Relaxed point defects in Y2MoO6 (C2/c)

Each is one defect in a periodic cell, named by the atoms that it adds and removes. Nearby atoms may have rearranged, and its site needn't be the most stable one. Unless it was free, the lattice is the bulk crystal's, which may come from another functional.

One interstitial Li atom (LiMo8O48Y16, atomic moments summing to 0.9 μB), loosely relaxed in r2SCAN:
73
Lattice="6.4942 5.5163 5.0859 -6.4942 5.5163 -5.0859 -3.3938 0 10.1535" pbc="T T T"
Y -4.377 4.228 -3.175
O -5.967 5.281 -2.159
O -3.223 6.065 -1.888
O -3.32 3.256 -1.231
O -1.499 7.933 -0.702
Y -5.212 6.793 -0.637
O -1.016 2.611 -0.422
O -1.342 5.174 0.02
Mo -2.634 3.974 0.284
O -6.818 5.712 0.366
O -4.086 4.957 0.665
Y -0.397 1.17 1.247
Y -0.507 7.004 1.217
O -4.2 7.782 1.324
O -2.361 3.109 1.839
Y -6.069 4.25 1.911
O -1.9 8.448 2.087
Mo 1.818 3.793 2.193
O 0.506 5.136 2.395
Li 1.977 6.407 2.394
O -2.198 5.881 2.577
Mo -3.498 7.077 2.838
O 0.187 2.555 2.941
O -7.65 5.327 2.911
O 0.716 7.844 3.128
O -4.934 6.081 3.225
Y -1.221 4.046 3.75
O 2.514 3.22 3.808
Y -1.304 9.865 3.773
O -5.064 3.246 3.87
O 2.401 6.141 4.328
Y -6.949 6.828 4.444
O -3.2 7.957 4.383
O -2.735 2.633 4.624
O 5.165 5.302 4.675
Mo 0.913 7.095 4.792
O -0.366 5.87 5.007
O -3.016 5.182 5.12
Mo -4.301 3.969 5.359
O -0.613 8.43 5.44
O -8.5 5.692 5.451
O -0.171 3.105 5.716
Y 3.528 4.249 5.651
O -5.765 4.929 5.748
Y -2.089 1.201 6.303
Y -2.132 7.018 6.32
O 1.643 7.775 6.313
O -5.912 7.787 6.394
O -4.074 3.078 6.914
O 1.545 4.966 6.903
O 4.28 5.737 7.197
O -3.607 8.429 7.16
Mo 0.097 3.97 7.277
O -1.193 5.181 7.532
O -3.874 5.873 7.652
Mo -5.178 7.067 7.899
O -1.487 2.612 7.978
Y 2.7 6.813 8.221
O -1.047 7.963 8.248
O 0.795 3.28 8.813
Y -2.944 4.018 8.873
Y -2.936 9.831 8.854
O 0.698 6.13 9.458
O 3.413 5.327 9.743
Mo -0.771 7.087 9.813
O -2.044 5.882 10.049
O -2.351 8.419 10.544
O -1.862 3.047 10.695
Y 1.789 4.272 10.79
O -0.18 7.665 11.471
O -0.121 4.982 12.046
O 2.653 5.718 12.29
Y 1.125 6.809 13.315

One interstitial Li atom (LiMo20O120Y40, charge +1), relaxed in r2SCAN:
181
Lattice="9.888 -5.5163 -5.0676 -4.7972 -5.5163 -10.1627 3.3938 11.0327 -10.1535" pbc="T T T"
O 6.29 0.209 -23.239
Y 4.712 1.327 -22.237
Y 7.23 -1.154 -21.565
O 3.48 3.292 -21.526
Y 9.76 1.308 -20.915
O 5.432 -0.177 -20.702
O 5.77 2.627 -20.724
Mo 4.168 3.992 -19.994
O 7.832 -2.586 -19.885
O 8.168 0.225 -19.898
Y 3.845 -1.246 -19.677
O 8.319 3.118 -19.628
O 2.714 4.967 -19.609
O 1.934 2.271 -19.09
Y 6.377 -4.001 -19.013
Y 6.368 1.217 -19.046
O 10.815 2.273 -18.987
O 1.845 -0.549 -18.456
Y 8.918 -1.289 -18.392
O 4.443 3.11 -18.442
Y 0.72 4.258 -18.382
O 4.918 -2.563 -18.172
O 4.586 0.234 -18.157
Mo 8.593 3.998 -18.082
O 4.614 -5.137 -17.694
Mo 3.317 -3.938 -17.45
O 7.319 -0.209 -17.369
O -0.869 5.329 -17.368
O 7.003 2.616 -17.34
Y 2.994 1.313 -17.162
O 7.465 -3.07 -17.081
O 10.078 0.558 -17.11
O -0.741 2.441 -17.098
O 1.866 6.107 -17.07
O 9.304 3.277 -16.563
Y 5.523 -6.992 -16.487
O 1.089 -2.229 -16.548
Y 5.525 -1.159 -16.495
O 1.787 3.285 -16.459
Y 5.541 4.042 -16.49
Y 8.162 1.265 -15.979
O 3.585 -3.063 -15.897
O 0.999 0.592 -15.927
O 4.079 2.622 -15.656
O 4.059 -8.412 -15.645
O 3.744 -0.177 -15.609
O 11.919 5.324 -15.616
Mo 7.737 -3.949 -15.529
Mo -0.46 1.56 -15.544
O 6.425 -5.13 -15.289
O -1.758 0.362 -15.301
O 6.445 5.885 -15.265
O 3.762 -5.842 -15.159
O 3.775 5.186 -15.157
Mo 2.468 -7.047 -14.917
Mo 2.475 3.986 -14.928
O 6.132 -2.543 -14.799
O 6.565 0.374 -14.732
O -1.583 -2.415 -14.552
Y 2.134 -1.278 -14.616
Y 10.324 4.266 -14.624
O 6.614 -7.92 -14.544
O 1.019 -6.062 -14.538
O 9.214 -0.581 -14.524
O 6.659 3.192 -14.457
O 1.02 4.952 -14.545
Y 4.681 -9.823 -13.955
Y 4.671 -3.995 -13.952
O 8.416 -3.26 -13.989
O 0.233 2.259 -14.012
Y 4.667 7.058 -13.967
O 0.925 -3.246 -13.912
Y 4.572 1.217 -13.945
O 9.08 2.242 -13.922
O 2.742 -7.925 -13.361
O 0.135 -0.557 -13.386
Li 7.314 1.555 -13.432
O 2.756 3.088 -13.38
O 8.372 5.063 -13.364
Y 7.19 -1.316 -13.263
O 3.212 -2.576 -13.11
O 2.847 0.207 -13.081
O 11.35 2.903 -13.091
O 3.196 8.454 -13.097
Mo 6.884 -7.046 -12.988
Mo -1.314 -1.538 -12.996
Mo 6.898 4.146 -12.949
O 5.588 -5.84 -12.752
O -2.609 -0.329 -12.758
O 5.541 5.268 -12.71
O 2.919 -5.143 -12.621
O 11.116 0.347 -12.597
O 2.916 5.882 -12.63
Mo 1.619 -3.943 -12.379
Mo 9.875 1.593 -12.368
Mo 1.637 7.096 -12.393
O 5.293 -8.413 -12.261
O -2.901 -2.893 -12.267
O 5.615 -0.153 -12.282
O 5.323 2.628 -12.271
Y 1.268 1.288 -12.065
O 0.168 -4.923 -11.996
O 5.769 -3.055 -12.01
O 8.315 0.686 -12.036
O 5.758 7.988 -11.996
O -0.611 -2.231 -11.467
O 7.575 3.355 -11.469
Y 3.833 -6.984 -11.423
O 8.27 -2.213 -11.371
Y 3.821 -1.171 -11.41
O 0.073 3.272 -11.376
Y 3.823 4.029 -11.417
Y 3.835 9.876 -11.414
O 7.482 6.111 -10.851
O 7.49 -4.913 -10.835
Y -1.831 -4.209 -10.763
O 1.894 -3.067 -10.826
O -0.708 0.581 -10.842
O 10.078 2.443 -10.802
O 1.884 7.942 -10.816
Y 6.313 1.326 -10.679
O 2.365 2.607 -10.579
O 2.027 -0.19 -10.543
Mo 6.03 7.094 -10.454
Mo 6.036 -3.937 -10.45
O 4.745 -5.144 -10.21
O 4.733 5.89 -10.203
O 2.072 -5.839 -10.081
O 10.239 -0.307 -10.084
O 2.072 5.175 -10.079
O -3.417 -5.291 -9.753
Mo 8.956 -1.52 -9.83
Mo 0.778 3.966 -9.844
O 4.448 -2.581 -9.723
O 4.749 0.216 -9.731
O 4.435 8.454 -9.716
Y 0.444 -1.273 -9.53
O 7.497 -0.541 -9.462
O 4.925 3.104 -9.475
Y 2.979 -3.999 -8.878
O 6.735 -3.243 -8.92
Y 2.957 1.202 -8.866
Y 2.998 7.018 -8.891
O -0.771 -3.251 -8.832
O 7.431 2.286 -8.825
O 6.648 -6.053 -8.303
O 9.226 -2.388 -8.272
O -1.552 -0.552 -8.305
O 1.049 3.09 -8.288
Y 5.504 -1.273 -8.205
O 9.38 -5.287 -7.996
O 1.516 -2.585 -8.028
O 1.177 0.217 -8.003
Mo 5.191 3.984 -7.914
O 3.894 -5.845 -7.672
O 3.895 5.185 -7.674
O 1.224 -5.151 -7.535
Mo -0.074 -3.947 -7.302
O 3.92 -0.188 -7.2
O 3.603 2.618 -7.188
Y 7.793 -4.207 -6.989
Y -0.403 1.301 -6.992
O 4.072 -3.072 -6.927
O 6.66 0.599 -6.922
O -2.31 -2.224 -6.387
O 6.572 -2.226 -6.288
Y 2.128 -1.168 -6.334
Y 2.137 4.019 -6.328
O 5.794 -4.928 -5.756
O 0.191 -3.065 -5.747
Y 4.662 1.298 -5.675
O 0.339 -0.181 -5.465
O 0.655 2.629 -5.485
Mo 4.345 -3.938 -5.37
O 3.076 0.225 -4.666
O 2.752 -2.578 -4.642
Y -1.253 -1.252 -4.464
O 5.049 -3.223 -3.854
Y 1.286 1.209 -3.797
Y 3.818 -1.254 -3.138
O 2.23 -0.177 -2.128

One interstitial F atom (FMo8O48Y16, charge +1), loosely relaxed in r2SCAN:
73
Lattice="6.4942 5.5163 5.0859 -6.4942 5.5163 -5.0859 -3.3938 0 10.1535" pbc="T T T"
Y -4.255 4.329 -2.973
O -5.934 5.425 -2.191
O -3.242 6.143 -1.851
O -3.283 3.307 -1.239
O -1.66 8.04 -0.688
Y -5.235 6.895 -0.607
O -1.035 2.659 -0.428
O -1.304 5.225 0.098
Mo -2.58 4.003 0.319
O -6.772 5.739 0.417
O -4.047 4.944 0.68
O 0.54 9.054 0.83
Y -0.513 1.319 1.319
O -4.205 7.811 1.327
Y -0.489 7.074 1.351
O -2.311 3.098 1.865
Y -6.076 4.238 1.942
Mo 1.798 4.047 2.22
O -1.97 8.455 2.183
O 0.491 5.246 2.444
O -2.205 5.906 2.618
Mo -3.49 7.126 2.862
O 0.158 2.665 2.984
O -7.67 5.306 3.019
O -4.943 6.1 3.206
O 0.675 8.021 3.273
O 2.423 3.364 3.775
Y -1.277 4.073 3.829
Y -1.192 9.883 3.804
O -5.022 3.291 3.873
O 2.394 6.141 4.38
Y -6.8 6.879 4.392
O -3.249 7.94 4.453
O -2.738 2.642 4.686
O 5.11 5.444 4.67
Mo 0.946 7.102 4.803
O -0.36 5.897 5.014
O -3.049 5.201 5.175
Mo -4.352 4.007 5.39
F -8.488 5.933 5.481
O -0.654 8.465 5.509
O -0.175 3.097 5.725
Y 3.549 4.285 5.681
O -5.826 4.992 5.763
Y -2.087 1.199 6.33
O 1.655 7.797 6.324
Y -2.099 7.03 6.35
O -5.843 7.788 6.368
O -4.149 3.109 6.938
O 1.563 4.98 6.894
O 4.298 5.745 7.225
O -3.574 8.458 7.222
Mo 0.133 3.976 7.263
O -1.169 5.157 7.511
O -3.869 5.91 7.738
Mo -5.165 7.128 7.925
O -1.476 2.607 8.03
O -0.835 7.789 8.191
Y 2.735 6.833 8.251
O 0.835 3.273 8.803
Y -3.072 9.928 8.815
Y -2.939 4.026 8.872
O 0.905 6.044 9.513
O 3.525 5.322 9.768
Mo -0.63 6.938 9.755
O -1.846 5.688 10.028
O -2.533 8.024 9.98
Y 1.907 4.238 10.73
O -1.874 3.092 10.871
O -0.286 7.825 11.292
O -0.112 4.987 12.013
O 2.586 5.761 12.272
Y 0.978 6.847 13.273

One interstitial F atom (FMo20O120Y40, charge -1), relaxed in r2SCAN:
181
Lattice="9.888 -5.5163 -5.0676 -4.7972 -5.5163 -10.1627 3.3938 11.0327 -10.1535" pbc="T T T"
O 6.273 0.256 -23.234
Y 4.67 1.289 -22.218
Y 7.314 -1.122 -21.639
O 3.479 3.303 -21.54
Y 9.768 1.369 -20.883
O 5.488 -0.234 -20.717
O 5.752 2.608 -20.727
Mo 4.125 3.984 -19.986
O 7.813 -2.568 -19.918
O 8.182 0.242 -19.891
Y 3.861 -1.277 -19.73
O 8.319 3.121 -19.622
O 2.674 4.96 -19.601
O 2.029 2.24 -19.147
Y 6.338 -3.988 -19.036
Y 6.382 1.203 -19.042
O 10.842 2.294 -18.963
O 1.84 -0.553 -18.453
Y 8.889 -1.249 -18.384
O 4.452 3.122 -18.432
Y 0.628 4.238 -18.433
O 4.891 -2.577 -18.157
O 4.584 0.228 -18.188
Mo 8.576 4.002 -18.061
O 4.585 -5.142 -17.698
Mo 3.292 -3.929 -17.466
O 7.317 -0.176 -17.358
O 6.997 2.632 -17.348
O -0.768 5.461 -17.299
Y 2.991 1.326 -17.204
O 7.463 -3.052 -17.098
O 10.066 0.637 -17.061
O -0.744 2.5 -17.128
O 1.888 6.154 -17.049
Y 5.506 -6.981 -16.5
O 1.028 -2.185 -16.54
Y 5.507 -1.141 -16.504
O 1.767 3.333 -16.502
O 9.275 3.326 -16.52
Y 5.519 4.05 -16.507
O 3.538 -3.05 -15.904
O 0.966 0.642 -15.949
Y 8.038 1.329 -15.816
O 4.039 2.632 -15.675
O 11.805 5.455 -15.71
O 4.043 -8.372 -15.646
O 3.703 -0.17 -15.649
Mo -0.494 1.597 -15.558
Mo 7.71 -3.926 -15.537
O 6.417 -5.135 -15.308
O -1.776 0.382 -15.324
O 6.424 5.908 -15.312
O 3.741 -5.813 -15.161
O 3.765 5.2 -15.16
Mo 2.462 3.999 -14.953
Mo 2.451 -7.026 -14.924
O 6.116 -2.569 -14.824
O 6.439 0.237 -14.832
O 6.6 -7.896 -14.552
O -1.602 -2.395 -14.566
Y 2.122 -1.249 -14.638
O 9.181 -0.553 -14.564
O 6.582 3.104 -14.584
Y 10.413 4.232 -14.57
O 0.995 -6.053 -14.54
O 1.016 4.971 -14.536
Y 4.662 -9.818 -13.962
Y 4.649 -3.976 -13.975
O 8.393 -3.237 -13.999
Y 4.642 1.22 -13.974
O 0.198 2.272 -14.019
Y 4.691 7.044 -13.968
O 0.894 -3.231 -13.921
O 9.023 2.232 -13.877
O 2.724 -7.897 -13.369
O 0.12 -0.535 -13.404
O 2.724 3.11 -13.399
O 8.359 4.947 -13.424
Y 7.182 -1.242 -13.297
O 3.18 -2.567 -13.123
O 2.844 0.237 -13.108
O 3.231 8.468 -13.073
Mo 6.856 -7.023 -12.994
Mo -1.325 -1.519 -13.015
Mo 6.912 3.97 -13.031
O 11.178 2.819 -12.904
O 5.568 -5.809 -12.766
O -2.623 -0.319 -12.775
O 5.604 5.155 -12.798
O 2.889 -5.133 -12.621
O 11.015 0.295 -12.601
O 2.921 5.904 -12.614
Mo 1.59 -3.933 -12.392
Mo 1.639 7.114 -12.366
O 5.279 -8.367 -12.274
O -2.917 -2.892 -12.279
O 5.562 -0.195 -12.307
Mo 9.75 1.526 -12.331
O 5.274 2.603 -12.277
Y 1.277 1.332 -12.089
O 5.921 7.825 -12.139
O 0.135 -4.912 -12.011
O 5.74 -3.059 -12.032
O 8.246 0.535 -12.012
O -0.629 -2.212 -11.481
O 7.565 3.273 -11.487
Y 3.797 -6.988 -11.416
O 8.238 -2.238 -11.366
Y 3.786 -1.154 -11.43
O 0.093 3.33 -11.405
Y 3.844 4.04 -11.437
Y 3.733 9.916 -11.362
O -0.718 0.617 -10.854
O 7.466 -4.912 -10.842
Y -1.838 -4.208 -10.784
O 1.862 -3.056 -10.839
Y 6.347 1.293 -10.784
O 7.588 6.047 -10.834
O 1.891 8.01 -10.795
O 9.916 2.306 -10.702
O 2.003 -0.158 -10.563
O 2.36 2.648 -10.592
Mo 6.009 -3.933 -10.478
Mo 6.083 7.038 -10.517
O 4.808 5.814 -10.251
O 4.707 -5.131 -10.233
O 2.025 -5.844 -10.083
O 10.24 -0.356 -10.051
O 2.07 5.239 -10.07
Mo 0.775 4.026 -9.859
O 4.66 8.335 -9.931
O -3.433 -5.251 -9.778
Mo 8.927 -1.535 -9.835
O 4.744 0.235 -9.761
O 4.413 -2.567 -9.748
Y 0.419 -1.241 -9.548
O 4.895 3.113 -9.465
O 7.48 -0.553 -9.445
O 6.697 -3.217 -8.954
Y 2.96 -3.986 -8.889
O -0.782 -3.239 -8.856
Y 2.959 1.236 -8.892
Y 2.977 7.173 -8.886
F 2.973 9.547 -8.89
O 7.403 2.277 -8.835
O 6.627 -6.053 -8.318
O 9.205 -2.413 -8.28
O -1.569 -0.536 -8.314
O 1.024 3.112 -8.322
Y 5.471 -1.247 -8.23
O 1.502 -2.549 -8.058
O 9.362 -5.275 -8.019
O 1.166 0.244 -8.025
Mo 5.159 4.024 -7.931
O 3.874 -5.835 -7.697
O 3.866 5.241 -7.712
O 1.217 -5.121 -7.549
Mo -0.077 -3.912 -7.312
O 3.898 -0.15 -7.219
O 3.561 2.648 -7.197
Y 7.757 -4.15 -7.034
O 4.041 -3.028 -6.962
Y -0.424 1.311 -7.011
O 6.626 0.621 -6.92
O -2.318 -2.19 -6.391
Y 2.118 -1.152 -6.356
Y 2.093 4.045 -6.356
O 6.553 -2.19 -6.307
O 5.75 -4.881 -5.821
O 0.203 -3.028 -5.754
Y 4.635 1.329 -5.69
O 0.326 -0.172 -5.486
O 0.645 2.615 -5.507
Mo 4.322 -3.913 -5.399
O 2.74 -2.555 -4.678
O 3.062 0.237 -4.668
Y -1.241 -1.249 -4.456
O 5.033 -3.242 -3.863
Y 1.268 1.207 -3.807
Y 3.786 -1.277 -3.14
O 2.188 -0.215 -2.124

One interstitial F atom (FMo20O120Y40, atomic moments summing to 0.9 μB), relaxed in r2SCAN:
181
Lattice="9.888 -5.5163 -5.0676 -4.7972 -5.5163 -10.1627 3.3938 11.0327 -10.1535" pbc="T T T"
O 6.265 0.257 -23.237
Y 4.657 1.313 -22.225
Y 7.313 -1.133 -21.643
O 3.478 3.312 -21.539
Y 9.781 1.39 -20.878
O 5.485 -0.225 -20.729
O 5.751 2.614 -20.729
Mo 4.126 3.992 -19.984
O 7.812 -2.56 -19.921
O 8.186 0.243 -19.895
Y 3.848 -1.286 -19.736
O 8.316 3.121 -19.622
O 2.675 4.965 -19.597
O 2.023 2.246 -19.143
Y 6.338 -3.984 -19.036
Y 6.384 1.221 -19.047
O 10.843 2.299 -18.961
O 1.841 -0.552 -18.457
Y 8.899 -1.259 -18.38
O 4.452 3.125 -18.431
Y 0.639 4.226 -18.428
O 4.889 -2.569 -18.161
O 4.585 0.229 -18.203
Mo 8.573 4.01 -18.062
O 4.582 -5.136 -17.696
Mo 3.289 -3.924 -17.464
O 7.32 -0.165 -17.366
O 6.994 2.633 -17.352
O -0.768 5.465 -17.289
Y 2.985 1.341 -17.211
O 7.46 -3.041 -17.098
O 10.064 0.648 -17.058
O -0.75 2.508 -17.129
O 1.886 6.163 -17.046
Y 5.506 -6.974 -16.499
O 1.028 -2.181 -16.541
Y 5.511 -1.147 -16.507
O 1.763 3.336 -16.5
O 9.264 3.339 -16.514
Y 5.517 4.056 -16.506
O 0.967 0.647 -15.955
O 3.54 -3.041 -15.905
Y 8.044 1.344 -15.813
O 3.705 -0.162 -15.662
O 4.036 2.635 -15.677
O 11.799 5.463 -15.709
O 4.041 -8.369 -15.642
Mo -0.492 1.598 -15.561
Mo 7.71 -3.92 -15.539
O 6.417 -5.128 -15.309
O -1.776 0.387 -15.326
O 6.423 5.915 -15.314
O 3.738 -5.809 -15.158
O 3.763 5.203 -15.159
Mo 2.46 4.003 -14.951
Mo 2.448 -7.018 -14.919
O 6.116 -2.562 -14.825
O 6.441 0.236 -14.837
O 6.598 -7.893 -14.551
O -1.605 -2.392 -14.566
Y 2.118 -1.253 -14.645
O 9.18 -0.55 -14.562
O 6.579 3.105 -14.587
Y 10.395 4.22 -14.572
O 0.991 -6.047 -14.534
O 1.014 4.975 -14.532
Y 4.662 -9.804 -13.959
Y 4.648 -3.97 -13.974
O 8.39 -3.233 -13.999
Y 4.645 1.232 -13.976
O 0.195 2.272 -14.02
Y 4.689 7.049 -13.968
O 0.893 -3.224 -13.921
O 9.022 2.236 -13.878
O 2.723 -7.895 -13.366
O 0.121 -0.532 -13.408
O 2.723 3.112 -13.399
O 8.356 4.95 -13.425
Y 7.186 -1.245 -13.295
O 3.179 -2.56 -13.124
O 2.845 0.24 -13.117
O 3.228 8.476 -13.067
Mo 6.858 -7.015 -12.996
Mo -1.324 -1.513 -13.016
Mo 6.908 3.974 -13.033
O 11.175 2.825 -12.909
O 5.568 -5.805 -12.767
O -2.623 -0.314 -12.776
O 5.604 5.16 -12.799
O 2.887 -5.127 -12.619
O 11.014 0.302 -12.599
O 2.921 5.91 -12.61
Mo 1.589 -3.927 -12.39
Mo 1.639 7.119 -12.362
O 5.28 -8.366 -12.273
O -2.917 -2.888 -12.275
O 5.563 -0.186 -12.308
Mo 9.747 1.529 -12.329
O 5.273 2.607 -12.279
Y 1.273 1.343 -12.093
O 5.919 7.831 -12.137
O 0.133 -4.903 -12.007
O 5.74 -3.05 -12.034
O 8.243 0.543 -12.011
O -0.63 -2.203 -11.48
O 7.561 3.28 -11.486
Y 3.798 -6.98 -11.417
O 8.238 -2.229 -11.366
Y 3.786 -1.153 -11.431
O 0.093 3.336 -11.406
Y 3.841 4.043 -11.436
Y 3.731 9.911 -11.354
O -0.719 0.626 -10.856
O 7.465 -4.902 -10.841
Y -1.829 -4.188 -10.776
O 1.863 -3.048 -10.838
Y 6.348 1.305 -10.78
O 7.591 6.058 -10.832
O 1.889 8.021 -10.792
O 9.916 2.316 -10.704
O 2.002 -0.149 -10.567
O 2.357 2.652 -10.59
Mo 6.007 -3.924 -10.48
Mo 6.082 7.042 -10.517
O 4.808 5.819 -10.253
O 4.708 -5.124 -10.234
O 2.025 -5.838 -10.081
O 2.067 5.244 -10.068
O 10.237 -0.349 -10.05
Mo 0.773 4.03 -9.857
O 4.658 8.34 -9.927
O -3.428 -5.248 -9.767
Mo 8.925 -1.528 -9.832
O 4.742 0.238 -9.758
O 4.414 -2.559 -9.749
Y 0.414 -1.239 -9.551
O 4.893 3.115 -9.466
O 7.478 -0.547 -9.443
O 6.695 -3.209 -8.953
Y 2.958 -3.977 -8.89
O -0.782 -3.231 -8.853
Y 2.956 1.247 -8.89
Y 2.974 7.173 -8.884
F 2.973 9.564 -8.887
O 7.402 2.28 -8.837
O 6.625 -6.05 -8.317
O 9.205 -2.409 -8.277
O -1.569 -0.53 -8.316
O 1.022 3.115 -8.32
Y 5.473 -1.246 -8.227
O 1.501 -2.541 -8.056
O 9.353 -5.274 -8.008
O 1.162 0.248 -8.022
Mo 5.159 4.028 -7.932
O 3.871 -5.829 -7.7
O 3.867 5.245 -7.715
O 1.216 -5.113 -7.547
Mo -0.077 -3.905 -7.309
O 3.896 -0.142 -7.21
O 3.561 2.652 -7.197
Y 7.743 -4.127 -7.036
O 4.04 -3.019 -6.962
Y -0.431 1.326 -7.012
O 6.623 0.629 -6.916
O -2.32 -2.179 -6.389
Y 2.113 -1.152 -6.353
Y 2.093 4.05 -6.355
O 6.551 -2.179 -6.304
O 5.749 -4.87 -5.821
O 0.202 -3.018 -5.751
Y 4.637 1.344 -5.685
O 0.321 -0.16 -5.477
O 0.643 2.619 -5.503
Mo 4.32 -3.906 -5.4
O 2.74 -2.547 -4.675
O 3.059 0.242 -4.656
Y -1.251 -1.25 -4.458
O 5.031 -3.235 -3.861
Y 1.263 1.223 -3.801
Y 3.791 -1.279 -3.133
O 2.186 -0.207 -2.11

One interstitial Ni atom (Mo8NiO48Y16, charge +4), loosely relaxed in r2SCAN:
73
Lattice="6.4942 5.5163 5.0859 -6.4942 5.5163 -5.0859 -3.3938 0 10.1535" pbc="T T T"
Y -4.19 4.226 -3.095
O -6.019 5.04 -2.169
O -3.304 6.042 -1.873
O -3.402 3.247 -1.205
O -1.468 7.812 -0.757
O -1.097 2.636 -0.562
Y -5.221 6.766 -0.576
O -1.383 5.153 0.05
Mo -2.7 3.995 0.295
O -6.809 5.67 0.396
O 0.716 8.821 0.664
O -4.096 4.998 0.763
Y -0.423 1.764 1.27
Y -0.425 6.972 1.269
Ni -0.423 10.176 1.268
O -4.006 7.729 1.381
O -2.277 3.142 1.859
O -1.563 8.822 1.875
Y -6.093 4.189 1.979
Mo 1.852 3.995 2.244
O 0.535 5.153 2.488
O -2.13 5.995 2.621
Mo -3.611 6.935 2.93
O -7.69 5.342 2.976
O 0.249 2.636 3.1
O -5.022 5.947 3.29
O 0.618 7.811 3.296
O 2.554 3.247 3.743
O -5.075 3.097 3.897
Y -1.241 4.087 3.87
Y -1.297 9.724 3.999
O -3.127 7.991 4.292
O 2.455 6.041 4.409
Y -7.066 6.833 4.492
O -2.702 2.644 4.653
O 5.173 5.041 4.708
Mo 0.976 7.016 4.831
O -3.072 5.195 5.049
O -0.299 5.793 5.124
Mo -4.359 3.954 5.332
Y 3.343 4.226 5.633
O -8.849 5.768 5.607
O -0.634 8.347 5.612
O -5.848 4.935 5.675
O -0.084 3.068 5.827
Y -2.121 1.2 6.345
Y -2.121 6.913 6.346
O 1.75 7.812 6.287
O -5.99 7.812 6.404
O -4.157 3.066 6.865
O 1.607 4.935 7.017
O 4.608 5.768 7.083
O -3.608 8.347 7.082
Mo 0.118 3.956 7.359
O -1.169 5.197 7.645
O -3.944 5.793 7.568
Mo -5.218 7.017 7.861
O -1.54 2.645 8.038
Y 2.825 6.831 8.199
O -1.115 7.99 8.401
Y -2.943 9.725 8.693
O 0.835 3.098 8.794
Y -3.001 4.087 8.821
O 0.781 5.945 9.401
O 3.449 5.341 9.716
Mo -0.632 6.932 9.761
O -2.114 5.995 10.072
Y 1.852 4.189 10.714
O -1.964 3.143 10.833
O -0.237 7.728 11.31
O -0.145 4.997 11.93
O 2.567 5.67 12.296
Y 0.979 6.766 13.266

One interstitial Ni atom (Mo8NiO48Y16, charge +1, atomic moments summing to 1 μB), loosely relaxed in r2SCAN:
73
Lattice="6.4942 5.5163 5.0859 -6.4942 5.5163 -5.0859 -3.3938 0 10.1535" pbc="T T T"
Y -4.37 4.275 -3.144
O -6.004 5.327 -2.163
O -3.241 6.108 -1.883
O -3.335 3.233 -1.22
Y -5.396 6.869 -0.671
O -1.622 7.821 -0.563
O -1.059 2.614 -0.399
O -1.269 5.153 0.104
Mo -2.568 3.852 0.297
Ni -2.858 6.363 0.295
O -6.859 5.714 0.387
O -4.09 4.904 0.672
O -4.051 7.651 1.144
Y -0.433 1.161 1.271
Y -0.301 7.052 1.353
O -2.389 3.061 1.889
Y -6.057 4.251 1.918
Mo 1.807 4.004 2.211
O -1.913 8.43 2.166
O 0.531 5.209 2.506
O -2.097 5.862 2.771
O 0.146 2.642 2.909
O -7.633 5.34 2.939
Mo -3.387 7.096 2.868
O -4.882 6.16 3.155
O 0.669 7.97 3.258
O 2.47 3.274 3.722
Y -1.282 9.845 3.84
O -5.021 3.283 3.863
Y -1.27 4.025 3.858
O 2.405 6.094 4.411
Y -6.904 6.817 4.449
O -3.193 7.949 4.453
O -2.738 2.603 4.675
O 5.137 5.301 4.676
Mo 0.95 7.066 4.804
O -0.343 5.865 5.062
O -3.036 5.161 5.195
Mo -4.332 3.96 5.409
O -8.5 5.752 5.472
O -0.65 8.435 5.529
Y 3.537 4.245 5.681
O -0.16 3.07 5.761
O -5.774 4.968 5.76
O 1.63 7.754 6.335
Y -2.126 1.198 6.361
Y -2.099 7.021 6.367
O -5.865 7.767 6.356
O 1.558 4.892 6.917
O -4.064 3.084 6.973
O 4.269 5.708 7.221
Mo 0.081 3.967 7.322
O -3.647 8.417 7.292
O -1.205 5.188 7.571
O -3.888 5.856 7.676
Mo -5.144 7.092 7.874
O -1.485 2.627 8.037
Y 2.7 6.803 8.247
O -1.039 7.977 8.3
O 0.809 3.276 8.835
Y -2.937 4.042 8.888
Y -2.912 9.889 8.901
O 0.705 6.095 9.456
O 3.422 5.318 9.771
Mo -0.729 7.093 9.842
O -2.035 5.903 10.102
O -2.343 8.476 10.595
O -1.862 3.131 10.811
Y 1.845 4.247 10.776
O -0.045 7.798 11.369
O -0.123 4.979 11.997
O 2.602 5.713 12.308
Y 0.999 6.782 13.286
